Relaxed structures from a DFT study of these cases:
- an O vacancy near the interface of amorphous SiO2 on amorphous InGaZnO4
- an O vacancy with added H near the interface of amorphous SiO2 on amorphous InGaZnO4

They can include metastable forms and reference structures, such as a clean host or a free molecule. Learned potentials proposed many of the starting structures, and made any amorphous part.

A periodic cell (Ga20HIn20O149Si35Zn20, charge +3), relaxed in r2SCAN:
245
Lattice="11 0 0 0 11 0 0 0 26.3236" pbc="T T T"
Si 9.311 10.031 0.158
O 7.64 10 0.266
O 4.627 10.2 0.281
O 6.647 1.824 0.387
Zn 0.434 5.668 0.493
O 1.581 7.329 0.529
Zn 8.698 2.122 0.605
O 4.543 3.635 0.601
Ga 6.202 0.097 0.735
O 9.834 0.502 0.667
O 1.91 2.332 0.668
O 1.868 10.222 0.751
In 5.374 5.736 0.896
O 9.523 5.895 0.946
O 6.604 7.455 1.153
O 9.983 8.944 1.167
In 0.788 0.768 1.595
In 8.605 7.434 1.849
Zn 2.846 3.642 1.887
Ga 0.979 8.576 1.88
O 1.043 4.651 2.143
O 9.016 3.161 2.185
O 6.146 10.901 2.587
O 4.351 5.492 2.671
Zn 4.662 9.412 2.724
O 2.713 8.495 2.82
Ga 10.653 3.596 2.852
O 10.997 7.372 3.047
O 6.083 2.997 3.075
O 0.351 1.934 3.239
O 0.601 10.155 3.171
O 3.581 10.946 3.229
Zn 7.739 10.352 3.502
In 4.843 1.479 3.601
Zn 7.867 2.539 3.567
O 3.192 2.823 3.597
O 8.215 8.556 3.588
Zn 3.664 7.026 3.662
Ga 5.582 4.627 3.761
Zn 0.883 5.82 3.839
O 7.093 5.697 3.877
Ga 2.271 9.992 4.047
O 5.167 8.27 4.31
O 8.506 0.843 4.363
O 10.41 4.489 4.502
In 10.687 0.607 4.73
In 10.03 8.175 4.701
Zn 6.885 7.462 4.838
O 2.465 6.136 4.914
Ga 2.659 2.175 5.226
O 1.771 0.536 5.358
In 8.463 5.01 5.352
O 7.387 3.2 5.547
O 4.871 4.591 5.456
O 2.642 9.02 5.612
O 4.431 1.673 5.74
O 8.62 7.028 5.824
O 10.28 9.858 5.858
O 0.192 6.999 6.046
Zn 4.697 8.826 6.143
O 1.972 3.559 6.312
Ga 3.259 4.996 6.274
H 8.789 10.094 6.31
O 10.264 1.873 6.372
Zn 10.976 3.699 6.378
Ga 1.916 7.475 6.389
In 8.165 1.475 6.507
Ga 5.754 3.558 6.746
O 7.916 10.33 6.765
O 6.212 7.838 6.986
O 9.497 4.765 7.25
In 2.132 10.495 7.245
O 3.113 6.459 7.388
Ga 10.028 6.586 7.47
O 4.318 10.115 7.532
Ga 4.612 0.945 7.579
O 6.25 1.815 7.571
O 6.708 4.921 7.655
Ga 7.545 8.796 7.828
Zn 10.593 9.385 7.805
O 4.112 3.908 7.862
O 2.843 1.33 7.987
O 1.497 8.596 7.994
O 9.235 8.115 8.248
Ga 2.465 3.059 8.409
Zn 5.712 6.577 8.446
Zn 10.502 1.631 8.475
O 8.599 2.21 8.504
O 0.449 10.965 8.488
O 0.617 3.275 8.742
Ga 8.025 4.041 8.653
O 0.417 6.156 8.714
In 2.304 7.034 9.36
Ga 6.774 1.509 9.486
O 4.36 7.707 9.482
O 6.958 9.344 9.48
O 5.021 0.753 9.621
Ga 10.832 4.707 9.672
In 4.839 9.652 9.836
O 6.658 3.341 9.909
Zn 4.864 4.132 9.852
O 8.996 4.993 9.902
O 3.158 3.063 10.201
Zn 0.999 9.853 10.22
O 6.306 6.191 10.406
O 3.515 5.596 10.525
O 2.9 10.211 10.771
O 10.307 10.516 10.829
O 7.662 0.751 10.881
O 1.407 8.082 11.035
In 8.395 9.706 10.983
In 3.204 1.213 11.069
Ga 7.956 5.909 11.215
O 0.573 5.05 11.318
Ga 4.782 6.77 11.333
O 9.774 2.628 11.409
Zn 2.392 4.315 11.504
O 8.965 7.392 11.631
Ga 10.584 1.032 11.9
In 7.747 2.677 11.891
O 1.303 1.701 11.971
O 4.814 8.576 12.012
O 5.678 2.507 12.291
In 0.174 6.983 12.342
Zn 10.58 3.937 12.628
O 7.591 4.697 12.553
In 2.748 8.987 12.796
O 7.612 9.536 12.887
O 4.579 5.78 13.049
O 3.609 1.143 13.125
O 9.92 0.12 13.413
O 2.468 4.226 13.43
O 2.212 6.924 13.358
Si 5.131 1.583 13.546
O 10.223 5.593 13.627
Zn 8.533 7.923 13.575
Ga 5.786 9.244 13.56
O 5.945 0.178 13.679
O 10.424 8.461 13.653
O 1.37 10.235 13.708
Zn 7.914 0.23 13.907
In 5.977 4.303 13.917
Si 3.129 5.674 13.888
In 1.91 2.118 14.027
O 8.217 2.154 14.019
O 10.85 2.734 14.117
Si 10.844 9.951 14.133
O 6.637 7.761 14.366
O 4.097 9.234 14.517
O 5.159 2.608 14.764
Si 9.471 2.61 14.984
Si 9.767 5.529 15.19
O 8.661 6.725 15.408
O 9.097 4.096 15.514
O 3.444 5.67 15.466
O 6.384 5.345 15.565
Si 7.002 6.79 15.635
O 10.371 10.073 15.689
O 2.101 2.095 15.995
O 0.055 5.747 16.116
Si 4.046 9.723 16.098
O 9.727 1.592 16.204
O 5.393 10.593 16.285
O 7.895 10.813 16.432
O 2.737 10.58 16.456
Si 9.508 0.048 16.651
O 4.398 3.752 17.048
Si 3.596 5.132 17.006
O 6.623 7.498 17.026
Si 2.46 1.046 17.143
O 4.17 8.491 17.119
Si 6.512 0.195 17.265
O 6.308 1.792 17.408
O 2.092 4.973 17.603
Si 0.578 5.538 17.625
Si 4.959 2.547 17.942
Si 5.235 7.533 17.878
O 3.783 1.436 18.011
O 4.463 6.126 17.95
O 1.248 0.953 18.204
O 9.912 10.777 18.175
O 0.56 7.008 18.303
O 10.575 4.56 18.45
O 6.471 10.528 18.745
Si 10.904 0.734 19.044
O 10.035 2.083 19.258
O 5.714 8.076 19.334
O 5.343 3.124 19.414
Si 10.308 3.594 19.721
O 2.592 8.074 19.653
Si 1.123 7.391 19.753
Si 5.849 9.598 19.915
O 3.098 4.1 20.372
O 4.324 9.956 20.351
O 0.27 0.072 20.463
O 0.139 8.437 20.497
O 0.624 3.516 20.647
Si 4.666 3.882 20.649
O 1.257 6.05 20.642
O 9.074 4.134 20.663
O 5.278 5.369 20.908
Si 3.315 8.821 20.901
Si 1.735 4.578 21.067
O 6.688 9.719 21.294
Si 0.595 9.758 21.326
O 2.159 9.592 21.733
O 4.034 7.662 21.812
O 4.849 3.01 22.007
Si 4.987 6.394 22.119
Si 8.757 3.953 22.232
O 7.428 3.09 22.513
O 6.437 6.961 22.546
O 1.896 4.601 22.675
O 10.797 9.856 22.715
O 6.018 0.833 22.809
Si 6.706 10.373 22.789
O 8.878 8.057 22.927
Si 6.013 2.428 22.951
O 10.058 3.324 22.96
O 8.544 5.392 23.045
O 8.283 10.626 23.117
Si 7.856 6.866 23.26
O 4.333 5.506 23.356
Si 9.412 9.523 23.412
Si 2.889 4.943 23.875
O 6.039 9.461 23.946
O 5.671 2.82 24.503
Si 10.501 3.282 24.51
O 0.666 2.172 24.715
O 2.302 6.203 24.738
O 2.902 3.57 24.786
O 7.607 6.878 24.885
O 9.711 9.563 25.008
O 10.848 4.755 25.145
O 2.842 8.964 25.093
O 2.933 0.783 25.182
O 9.079 2.996 25.3
Si 2.159 2.238 25.369
In 8.662 5.129 25.573
In 6.169 8.354 25.607
Si 2.749 7.437 25.681
Si 3.066 10.34 25.95
Si 5.837 3.136 26.068
O 4.319 7.162 26.109
O 6.798 4.461 26.29

A periodic cell (Ga20HIn20O149Si35Zn20, charge +1), relaxed in r2SCAN:
245
Lattice="11 0 0 0 11 0 0 0 26.3236" pbc="T T T"
Si 9.311 10.058 0.128
O 4.732 10.248 0.07
O 7.617 9.93 0.182
O 6.709 1.853 0.398
O 9.747 0.52 0.523
O 1.528 7.428 0.51
Zn 8.818 2.126 0.623
O 4.635 3.705 0.562
Zn 0.422 5.736 0.595
Ga 6.27 0.117 0.724
O 2.141 2.466 0.725
O 2.072 10.383 0.81
In 5.379 5.76 0.892
O 9.511 5.976 0.987
O 6.585 7.454 1.152
O 9.983 8.987 1.181
In 8.579 7.531 1.859
Ga 0.901 8.666 1.888
Zn 2.988 3.833 1.955
In 1.868 0.956 2.187
O 9.032 3.164 2.237
O 1.042 4.673 2.202
O 6.046 10.742 2.491
O 4.289 5.359 2.656
Zn 4.623 9.319 2.679
O 2.722 8.402 2.813
Ga 10.687 3.541 2.882
O 10.976 7.413 3.074
O 6.013 2.789 3.176
O 0.714 10.172 3.165
O 3.497 10.886 3.305
O 0.463 1.957 3.381
O 3.137 2.498 3.43
Zn 7.857 2.393 3.53
Zn 3.674 6.939 3.725
O 8.138 8.483 3.658
Ga 5.54 4.462 3.751
Zn 7.39 10.229 3.848
O 7.001 5.573 3.903
Zn 0.797 5.843 3.898
In 5.015 1.163 3.988
Ga 2.26 9.775 4.123
O 8.548 0.738 4.276
O 5.136 8.17 4.263
O 10.378 4.447 4.529
In 10.628 0.533 4.693
In 9.947 8.127 4.741
O 2.423 6.088 4.936
Zn 6.839 7.351 4.871
Ga 2.519 2.167 5.141
In 8.401 4.837 5.316
O 6.152 10.85 5.283
O 1.729 0.508 5.407
O 4.77 4.534 5.429
O 7.309 3.045 5.627
O 2.668 8.972 5.695
O 8.611 6.85 5.815
O 10.402 9.783 5.821
O 4.226 1.832 5.893
Zn 5.036 9.276 5.968
O 0.181 6.968 6.069
O 1.846 3.508 6.28
Ga 3.168 4.922 6.289
In 7.899 1.025 6.435
O 10.074 1.76 6.361
Zn 10.834 3.556 6.362
Ga 1.908 7.449 6.429
Ga 5.674 3.476 6.696
O 6.312 8.03 6.947
In 2.05 10.47 7.243
O 9.396 4.694 7.282
O 3.049 6.373 7.427
Ga 9.928 6.547 7.423
Ga 4.482 0.969 7.624
O 6.106 1.812 7.639
O 4.243 10.136 7.586
O 6.546 4.902 7.673
Ga 7.647 9.169 7.67
Zn 10.49 9.379 7.725
O 3.971 3.853 7.852
O 1.47 8.581 8.075
O 2.741 1.236 8.227
Zn 5.657 6.658 8.218
O 9.162 8.099 8.211
Zn 10.323 1.556 8.372
Ga 2.337 3.004 8.4
O 8.451 2.162 8.498
O 0.343 10.927 8.486
Ga 7.959 4.016 8.582
O 0.504 3.204 8.73
O 0.336 6.13 8.712
In 2.266 6.963 9.353
O 4.357 7.673 9.429
Ga 6.767 1.521 9.454
Ga 10.773 4.663 9.64
O 5.022 0.708 9.734
Zn 4.786 4.081 9.728
O 6.935 9.049 9.657
In 4.694 9.645 9.757
O 6.59 3.359 9.932
O 8.939 4.903 9.916
H 6.836 8.079 9.909
Zn 0.97 9.752 10.09
O 3.084 3.065 10.2
O 6.446 6.496 10.416
O 3.57 5.573 10.523
O 2.827 10.173 10.774
O 7.649 0.712 10.856
O 10.362 10.444 10.909
In 3.154 1.186 10.995
O 1.411 8.024 11.037
In 8.447 9.737 11.034
Ga 7.994 5.892 11.217
O 0.561 5.014 11.289
Ga 4.817 6.768 11.293
O 9.774 2.57 11.44
Zn 2.395 4.321 11.498
O 9.031 7.358 11.663
In 7.751 2.678 11.844
Ga 10.608 0.989 11.922
O 1.301 1.693 11.996
O 4.776 8.559 12.002
O 5.721 2.515 12.346
In 0.166 6.95 12.333
O 7.579 4.689 12.544
Zn 10.619 3.888 12.612
In 2.72 8.973 12.75
O 7.616 9.509 12.907
O 4.59 5.769 13.042
O 3.615 1.118 13.064
O 9.917 0.091 13.448
O 2.478 4.218 13.429
O 2.21 6.909 13.366
Si 5.119 1.55 13.539
Ga 5.771 9.215 13.527
O 10.251 5.543 13.631
Zn 8.543 7.898 13.577
O 5.943 0.152 13.674
O 10.44 8.428 13.694
O 1.376 10.215 13.734
Zn 7.905 0.224 13.912
In 5.953 4.248 13.885
Si 3.142 5.669 13.876
In 1.945 2.102 14.016
O 8.223 2.144 14.022
O 10.87 2.716 14.133
Si 10.853 9.923 14.156
O 6.618 7.729 14.351
O 4.088 9.225 14.5
O 5.085 2.564 14.77
Si 9.483 2.591 14.979
Si 9.774 5.499 15.181
O 8.652 6.688 15.377
O 9.109 4.072 15.53
O 6.382 5.294 15.534
O 3.453 5.665 15.461
Si 6.991 6.743 15.6
O 10.398 10.055 15.721
O 2.096 2.064 15.993
O 0.043 5.743 16.128
Si 4.055 9.707 16.073
O 9.739 1.583 16.212
O 5.397 10.585 16.264
O 7.907 10.807 16.405
O 2.75 10.557 16.466
Si 9.519 0.042 16.651
Si 3.601 5.128 16.997
O 6.635 7.443 17.005
Si 2.467 1.025 17.142
O 4.399 3.748 17.052
O 4.196 8.475 17.092
Si 6.521 0.193 17.23
O 6.314 1.79 17.375
O 2.096 4.965 17.594
Si 0.586 5.539 17.628
Si 4.968 2.538 17.931
O 4.462 6.122 17.948
Si 5.253 7.519 17.859
O 3.791 1.427 18.005
O 1.26 0.922 18.212
O 9.897 10.788 18.186
O 0.588 7.019 18.288
O 10.594 4.571 18.476
O 6.498 10.53 18.706
Si 10.911 0.725 19.053
O 10.071 2.092 19.272
O 5.744 8.083 19.303
O 5.376 3.103 19.401
O 2.625 8.115 19.613
Si 10.341 3.601 19.75
Si 1.177 7.393 19.731
Si 5.889 9.605 19.887
O 4.367 9.974 20.325
O 3.126 3.998 20.39
O 0.262 0.046 20.466
O 0.186 8.408 20.505
O 1.365 6.033 20.574
O 0.657 3.522 20.669
Si 4.706 3.853 20.65
O 9.121 4.14 20.699
O 5.249 5.369 20.863
Si 3.351 8.844 20.873
Si 1.791 4.567 21.072
O 6.753 9.752 21.237
Si 0.618 9.74 21.335
O 2.195 9.614 21.704
O 4.066 7.678 21.765
O 4.954 3.008 22.007
Si 5.015 6.405 22.082
Si 8.824 3.96 22.28
O 6.49 6.941 22.432
O 7.53 3.037 22.52
O 1.948 4.669 22.67
O 10.836 9.817 22.726
O 6.076 0.818 22.824
Si 6.758 10.351 22.764
O 8.911 8.029 22.879
Si 6.101 2.414 22.971
O 10.149 3.391 23.009
O 8.549 5.394 23.062
O 8.333 10.595 23.106
Si 7.857 6.874 23.244
O 4.378 5.555 23.341
Si 9.445 9.476 23.425
O 6.078 9.363 23.829
Si 2.926 5.023 23.887
O 5.764 2.844 24.503
Si 10.561 3.384 24.581
O 2.335 6.303 24.706
O 0.734 2.299 24.814
O 2.964 3.661 24.788
O 7.566 6.911 24.853
O 9.718 9.446 25.009
O 2.986 0.88 25.137
O 2.808 9.043 25.074
O 10.895 4.873 25.183
O 9.128 3.108 25.336
Si 2.241 2.33 25.425
In 8.694 5.218 25.604
In 6.151 8.43 25.621
Si 2.724 7.527 25.693
Si 3.131 10.428 25.898
Si 5.937 3.168 26.076
O 4.281 7.236 26.165
O 6.866 4.51 26.3

A periodic cell (Ga20HIn20O149Si35Zn20, charge +1), relaxed in r2SCAN:
245
Lattice="11 0 0 0 11 0 0 0 26.3236" pbc="T T T"
Si 9.308 10.033 0.135
O 4.727 10.23 0.088
O 7.614 9.904 0.181
O 6.71 1.83 0.39
O 9.742 0.496 0.526
O 1.527 7.409 0.511
Zn 8.82 2.105 0.616
O 4.635 3.679 0.559
Zn 0.413 5.72 0.612
Ga 6.274 0.097 0.732
O 2.145 2.45 0.734
O 2.065 10.366 0.821
In 5.371 5.737 0.877
O 9.498 5.963 0.992
O 6.56 7.443 1.157
O 9.972 8.966 1.198
In 8.552 7.514 1.855
Ga 0.916 8.642 1.892
Zn 3.003 3.807 1.969
In 1.885 0.942 2.199
O 9.038 3.14 2.23
O 1.05 4.644 2.204
O 6.074 10.721 2.502
O 4.319 5.329 2.659
Zn 4.655 9.295 2.68
O 2.75 8.381 2.808
Ga 10.693 3.511 2.88
O 0.012 7.374 3.067
O 6.028 2.768 3.174
O 0.729 10.132 3.186
O 3.52 10.869 3.3
O 0.46 1.921 3.384
O 3.137 2.473 3.447
Zn 7.874 2.355 3.524
Zn 3.713 6.918 3.715
O 8.141 8.428 3.686
Ga 5.57 4.442 3.762
Zn 0.836 5.805 3.902
Zn 7.402 10.187 3.871
In 5.037 1.142 4.006
O 7.019 5.569 3.96
Ga 2.294 9.752 4.12
O 8.566 0.7 4.276
O 5.164 8.145 4.266
O 10.385 4.417 4.525
In 10.643 0.478 4.691
In 9.964 8.07 4.718
O 2.477 6.052 4.923
Zn 6.857 7.337 4.95
Ga 2.539 2.127 5.165
O 6.162 10.812 5.292
O 1.736 0.465 5.421
O 4.793 4.48 5.434
In 8.402 4.801 5.353
O 7.331 2.996 5.612
O 2.741 8.954 5.688
O 10.364 9.723 5.82
O 4.232 1.782 5.907
O 8.686 6.813 5.894
O 0.244 6.921 6.014
Zn 5.001 9.253 5.962
O 1.875 3.48 6.301
Zn 10.873 3.478 6.307
Ga 3.208 4.898 6.305
In 7.932 1.027 6.436
O 10.106 1.695 6.372
Ga 1.963 7.425 6.396
Ga 5.715 3.475 6.726
O 6.368 8.055 6.949
O 9.471 4.586 7.26
Ga 10.044 6.399 7.349
In 2.096 10.444 7.27
O 3.029 6.338 7.434
O 6.131 1.797 7.648
O 6.659 4.894 7.615
O 4.271 10.133 7.608
Ga 4.493 0.971 7.66
Zn 10.528 9.347 7.687
Ga 7.514 9.38 7.675
O 4.019 3.84 7.867
O 1.455 8.54 7.998
O 2.741 1.234 8.241
O 9.264 7.951 8.321
Zn 10.357 1.531 8.39
Ga 2.366 3.008 8.422
Zn 5.893 6.77 8.393
O 8.473 2.114 8.516
O 0.361 10.881 8.496
Ga 7.989 3.97 8.581
O 0.35 6.08 8.714
O 0.53 3.161 8.781
In 2.27 6.99 9.337
H 9.342 7.758 9.275
Ga 6.746 1.537 9.492
O 4.353 7.701 9.452
O 6.939 9.341 9.474
O 4.998 0.75 9.749
Ga 10.778 4.618 9.666
Zn 4.806 4.156 9.755
In 4.788 9.654 9.797
O 6.604 3.374 9.925
O 8.942 4.931 9.876
O 3.107 3.088 10.216
Zn 0.938 9.82 10.159
O 6.323 6.255 10.357
O 3.497 5.608 10.529
O 2.832 10.178 10.787
O 10.265 10.504 10.863
O 7.601 0.821 10.956
In 3.146 1.197 10.993
O 1.354 8.056 10.999
In 8.31 9.833 10.965
Ga 7.938 5.89 11.169
O 0.541 5.033 11.304
Ga 4.777 6.791 11.266
O 9.76 2.642 11.434
Zn 2.375 4.33 11.501
O 8.991 7.369 11.536
Ga 10.558 1.034 11.894
In 7.731 2.761 11.868
O 1.274 1.687 11.982
O 4.789 8.575 11.998
In 0.146 6.97 12.313
O 5.688 2.589 12.365
Zn 10.599 3.932 12.64
O 7.57 4.758 12.569
In 2.715 8.997 12.737
O 7.582 9.536 12.866
O 4.555 5.798 13.035
O 3.596 1.156 13.067
O 9.896 0.13 13.427
O 2.442 4.246 13.432
O 2.182 6.943 13.35
Si 5.098 1.595 13.545
Zn 8.501 7.909 13.492
Ga 5.758 9.247 13.527
O 10.221 5.592 13.634
O 10.378 8.455 13.631
O 5.924 0.193 13.661
O 1.342 10.208 13.713
Zn 7.888 0.269 13.838
In 5.911 4.292 13.895
Si 3.11 5.697 13.869
In 1.916 2.12 14.007
O 8.207 2.182 14.021
O 10.851 2.742 14.137
Si 10.811 9.939 14.121
O 6.624 7.753 14.325
O 4.077 9.249 14.492
O 5.066 2.593 14.788
Si 9.464 2.616 14.985
Si 9.753 5.533 15.189
O 8.641 6.723 15.394
O 9.098 4.099 15.534
O 6.365 5.337 15.536
O 3.427 5.692 15.454
Si 6.984 6.782 15.593
O 10.358 10.06 15.687
O 2.072 2.1 15.986
O 0.03 5.763 16.131
Si 4.035 9.737 16.066
O 9.718 1.592 16.204
O 5.383 10.603 16.262
O 2.731 10.595 16.442
O 7.889 10.812 16.426
Si 9.499 0.047 16.638
O 4.394 3.779 17.048
Si 3.585 5.152 16.989
O 6.601 7.499 16.983
Si 2.452 1.059 17.129
O 4.156 8.507 17.092
Si 6.505 0.21 17.234
O 6.304 1.809 17.366
O 2.085 4.976 17.592
Si 0.572 5.545 17.63
Si 5.225 7.553 17.847
Si 4.961 2.562 17.918
O 4.443 6.152 17.936
O 3.781 1.454 17.988
O 1.256 0.949 18.21
O 9.909 10.785 18.165
O 0.573 7.019 18.302
O 10.585 4.566 18.473
O 6.462 10.56 18.718
Si 10.906 0.726 19.044
O 10.055 2.086 19.272
O 5.721 8.105 19.294
O 5.372 3.118 19.391
O 2.612 8.113 19.63
Si 10.333 3.595 19.745
Si 1.165 7.387 19.745
Si 5.868 9.62 19.892
O 4.348 9.98 20.347
O 3.121 3.992 20.391
O 0.258 0.037 20.452
O 0.172 8.398 20.522
Si 4.702 3.856 20.645
O 1.356 6.024 20.584
O 0.652 3.51 20.66
O 9.12 4.138 20.703
O 5.236 5.376 20.861
Si 3.336 8.844 20.889
Si 1.784 4.555 21.072
O 6.742 9.75 21.24
Si 0.603 9.739 21.338
O 2.177 9.609 21.72
O 4.058 7.679 21.778
O 4.961 3.009 21.999
Si 5.004 6.403 22.087
Si 8.826 3.95 22.283
O 6.482 6.931 22.442
O 7.536 3.021 22.521
O 1.939 4.646 22.671
O 10.812 9.829 22.723
O 6.064 0.811 22.823
Si 6.74 10.341 22.77
O 8.903 8.018 22.885
Si 6.101 2.408 22.966
O 10.153 3.385 23.011
O 8.543 5.381 23.071
O 8.311 10.578 23.132
O 4.367 5.544 23.341
Si 7.851 6.862 23.251
Si 9.433 9.464 23.434
O 6.048 9.355 23.83
Si 2.917 5.009 23.886
O 5.763 2.837 24.498
Si 10.561 3.37 24.584
O 2.321 6.291 24.698
O 0.733 2.285 24.823
O 2.958 3.65 24.793
O 7.558 6.899 24.86
O 9.721 9.421 25.017
O 2.985 0.865 25.148
O 2.804 9.031 25.082
O 10.891 4.858 25.195
O 9.126 3.091 25.333
Si 2.241 2.317 25.434
In 8.693 5.202 25.604
In 6.137 8.417 25.618
Si 2.717 7.509 25.689
Si 3.127 10.412 25.91
Si 5.938 3.147 26.072
O 4.275 7.212 26.153
O 6.866 4.49 26.303

A periodic cell (Ga20HIn20O149Si35Zn20, charge +1), relaxed in r2SCAN:
245
Lattice="11 0 0 0 11 0 0 0 26.3236" pbc="T T T"
O 6.791 4.534 0.039
O 7.472 9.892 0.077
Si 9.145 10.037 0.097
O 6.622 1.852 0.41
O 9.56 0.483 0.538
O 4.552 3.705 0.534
O 1.4 7.495 0.5
Zn 0.334 5.738 0.628
Ga 6.189 0.113 0.725
Zn 8.74 2.14 0.677
O 2.147 2.436 0.732
O 2.013 10.405 0.751
In 5.237 5.761 0.867
O 9.395 6.018 0.974
O 9.755 8.959 1.202
O 6.314 7.584 1.296
Ga 0.579 8.688 1.757
In 8.35 7.454 1.887
Zn 2.982 3.787 1.976
In 1.954 0.914 2.208
O 1.024 4.647 2.163
O 8.989 3.177 2.278
O 6.116 10.596 2.476
O 3.267 8.182 2.619
Zn 5.13 8.858 2.568
O 4.372 5.245 2.695
Ga 10.688 3.491 2.856
O 0.053 7.341 3.04
O 0.861 9.99 3.095
O 0.388 1.841 3.184
O 6.05 2.647 3.183
O 3.511 10.892 3.267
O 3.122 2.517 3.479
Zn 7.906 2.289 3.597
O 8.149 8.393 3.716
Ga 2.54 9.434 3.744
Ga 5.643 4.339 3.753
Zn 3.868 6.789 3.837
O 7.094 5.478 3.929
Zn 0.898 5.759 3.882
Zn 7.487 10.187 3.856
In 5.046 1.031 4.013
O 8.678 0.634 4.284
O 10.475 4.364 4.533
O 5.263 8.052 4.46
In 10.736 0.594 4.699
In 9.953 7.924 4.696
O 2.5 6.029 4.943
Zn 6.896 7.19 5.077
Ga 2.649 2.197 5.225
O 6.252 10.799 5.273
O 4.869 4.474 5.436
In 8.486 4.699 5.361
O 1.699 0.668 5.508
O 2.366 8.985 5.504
H 0.628 9.424 5.537
O 7.391 2.917 5.606
O 10.68 9.645 5.719
O 4.339 1.79 5.934
O 8.68 6.723 5.853
O 0.229 6.891 6.049
Zn 5.237 9.256 6.045
O 10.122 1.74 6.38
O 1.964 3.534 6.371
Zn 10.965 3.514 6.416
Ga 3.31 4.92 6.353
Ga 1.965 7.399 6.386
In 7.989 0.917 6.497
Ga 5.774 3.414 6.726
O 6.467 7.993 7.031
In 2.18 10.49 7.199
O 9.521 4.61 7.298
O 3.118 6.395 7.419
Ga 10.005 6.474 7.441
O 4.298 10.114 7.534
O 6.723 4.833 7.613
Ga 4.586 0.944 7.712
O 6.226 1.751 7.682
Ga 7.756 9.209 7.72
O 4.104 3.853 7.889
Zn 10.657 9.275 7.875
O 1.567 8.561 7.977
O 9.263 8.076 8.174
O 2.839 1.236 8.28
Zn 10.424 1.52 8.393
Ga 2.44 3.013 8.433
Zn 5.94 6.735 8.437
O 0.465 10.895 8.443
O 8.554 2.086 8.583
Ga 8.049 3.939 8.601
O 0.404 6.108 8.719
O 0.591 3.178 8.772
In 2.323 7.008 9.341
Ga 6.867 1.462 9.549
O 4.404 7.704 9.472
O 7.019 9.406 9.455
Ga 10.825 4.641 9.663
O 5.088 0.712 9.758
Zn 4.884 4.141 9.781
In 4.883 9.63 9.841
O 6.67 3.326 9.935
O 8.983 4.942 9.889
O 3.174 3.094 10.229
Zn 1.043 9.859 10.173
O 6.348 6.229 10.373
O 3.535 5.611 10.527
O 2.909 10.186 10.807
O 10.335 10.514 10.788
In 8.448 9.663 10.933
In 3.205 1.204 10.997
O 1.409 8.079 11.008
O 7.714 0.773 11.057
Ga 7.991 5.928 11.165
O 0.588 5.054 11.303
Ga 4.803 6.78 11.295
O 9.811 2.685 11.405
Zn 2.419 4.336 11.505
O 9.009 7.402 11.6
Ga 10.579 1.054 11.821
In 7.777 2.82 11.842
O 1.307 1.681 11.95
O 4.82 8.564 12.017
In 0.171 6.992 12.303
O 5.724 2.603 12.36
Zn 10.657 3.947 12.641
O 7.593 4.8 12.569
In 2.736 9.007 12.759
O 7.589 9.495 12.81
O 3.624 1.188 13.074
O 4.57 5.796 13.054
O 9.93 0.145 13.35
O 2.45 4.246 13.437
O 2.2 6.949 13.354
Zn 7.907 0.32 13.501
Si 5.134 1.613 13.545
Ga 5.781 9.267 13.541
O 5.943 0.197 13.623
O 10.245 5.608 13.626
Zn 8.527 7.934 13.559
O 10.416 8.482 13.625
O 1.367 10.249 13.731
In 5.954 4.302 13.903
Si 3.116 5.697 13.878
In 1.912 2.088 13.993
O 8.22 2.192 13.959
O 10.863 2.744 14.133
Si 10.825 9.977 14.104
O 6.633 7.819 14.405
O 4.077 9.286 14.495
O 5.127 2.6 14.796
Si 9.456 2.616 14.95
Si 9.753 5.531 15.171
O 8.648 6.729 15.39
O 9.075 4.103 15.487
O 6.357 5.367 15.544
O 3.406 5.707 15.468
Si 6.991 6.804 15.632
O 10.32 10.1 15.651
O 2.081 2.091 15.973
O 0.02 5.737 16.13
Si 4.031 9.768 16.071
O 9.676 1.61 16.187
O 5.351 10.678 16.249
O 2.711 10.588 16.488
O 7.863 10.807 16.504
Si 9.463 0.066 16.627
Si 3.563 5.17 17.001
Si 2.44 1.072 17.141
O 4.377 3.799 17.054
O 6.63 7.471 17.054
O 4.198 8.529 17.078
Si 6.476 0.245 17.244
O 6.296 1.847 17.399
O 2.064 4.985 17.612
Si 0.549 5.549 17.634
Si 4.942 2.585 17.932
O 4.414 6.175 17.95
Si 5.225 7.561 17.867
O 3.767 1.473 18
O 9.925 10.811 18.144
O 1.243 1.017 18.229
O 0.542 7.037 18.279
O 10.55 4.593 18.493
O 6.371 10.588 18.722
Si 10.883 0.767 19.038
O 10.008 2.115 19.284
O 5.673 8.123 19.327
O 5.324 3.147 19.413
O 2.56 8.152 19.625
Si 1.119 7.415 19.725
Si 10.277 3.625 19.763
Si 5.808 9.648 19.9
O 3.052 3.992 20.412
O 4.296 10.002 20.386
O 0.217 0.068 20.451
O 0.112 8.42 20.496
O 1.313 6.052 20.564
O 0.584 3.539 20.694
Si 4.634 3.873 20.661
O 9.072 4.185 20.732
O 5.147 5.399 20.88
Si 3.27 8.87 20.901
Si 1.721 4.587 21.078
O 6.712 9.805 21.226
Si 0.534 9.757 21.323
O 2.101 9.623 21.73
O 3.972 7.697 21.794
O 4.897 3.037 22.021
Si 4.916 6.425 22.103
Si 8.762 3.982 22.307
O 7.479 3.039 22.512
O 6.4 6.936 22.456
O 1.857 4.709 22.677
O 10.719 9.831 22.698
O 6.005 0.842 22.849
Si 6.665 10.367 22.76
O 8.817 8.014 22.933
Si 6.046 2.438 22.976
O 10.081 3.417 23.049
O 8.443 5.393 23.15
O 8.228 10.58 23.179
Si 7.742 6.883 23.302
O 4.279 5.587 23.372
Si 9.36 9.47 23.441
O 5.928 9.353 23.755
Si 2.827 5.044 23.902
O 5.739 2.897 24.507
Si 10.483 3.382 24.623
O 2.209 6.305 24.741
O 2.876 3.675 24.785
O 0.655 2.306 24.869
O 7.414 6.936 24.913
O 2.743 9.052 25.036
O 9.684 9.431 25.022
O 2.922 0.896 25.076
O 10.801 4.876 25.229
Si 2.185 2.332 25.433
O 9.045 3.099 25.369
In 8.606 5.21 25.593
In 5.956 8.474 25.567
Si 2.614 7.557 25.686
Si 3.066 10.45 25.85
Si 5.877 3.178 26.087
O 4.184 7.226 26.109
O 4.678 10.28 26.309
